Relaxed point defects in MnPtSb6 (C2/m)

Each is one defect in a periodic cell, named by the atoms that it adds and removes. Nearby atoms may have rearranged, and its site needn't be the most stable one. Unless it was free, the lattice is the bulk crystal's, which may come from another functional.

One Pt vacancy (Mn6Pt5Sb36), relaxed in r2SCAN:
47
Lattice="0 -9.4799 0 -6.6645 0 6.7626 -13.3288 23.6998 -6.7146" pbc="T T T"
Sb -12.315 12.715 -5.676
Sb -12.341 15.66 -5.548
Sb -8.951 12.756 -4.416
Sb -8.923 15.653 -4.417
Sb -15.608 17.458 -4.292
Sb -14.547 14.295 -3.353
Sb -12.111 9.405 -3.33
Sb -7.939 9.471 -3.311
Pt -13.329 11.85 -3.341
Sb -11.05 15.722 -2.391
Sb -11.033 12.804 -2.295
Sb -17.706 20.424 -2.266
Sb -3.325 4.727 -1.252
Sb -10.009 9.511 -1.28
Sb -16.63 14.222 -1.29
Sb -14.316 17.519 -1.134
Sb -7.665 3.248 -1.014
Sb -7.696 6.219 -1.034
Sb -14.343 10.984 -1.006
Mn -3.34 -2.381 0.006
Mn -9.989 2.381 0.026
Mn -3.307 2.365 0.05
Mn -10.022 7.115 -0.018
Mn -16.661 11.85 0.04
Mn -16.661 16.59 0.04
Sb -5.664 -3.248 1.046
Sb -12.379 8.001 1.021
Sb -5.632 3.261 1.066
Sb -12.308 10.967 1.059
Sb -3.319 -0.031 1.312
Sb -10.004 4.753 1.284
Sb -16.692 9.477 1.37
Sb -2.295 -3.324 2.327
Sb -8.96 -1.447 2.314
Sb -8.97 1.448 2.347
Sb -5.39 0.008 3.343
Pt -6.676 -2.364 3.389
Pt -13.317 2.364 3.406
Pt -6.686 2.373 3.392
Sb -12.032 4.737 3.354
Sb -7.961 4.743 3.44
Pt -13.307 7.107 3.402
Sb -4.405 -6.173 4.449
Sb -11.024 -1.448 4.448
Sb -11.033 1.447 4.48
Sb -7.686 -1.487 5.735
Sb -7.615 1.479 5.773
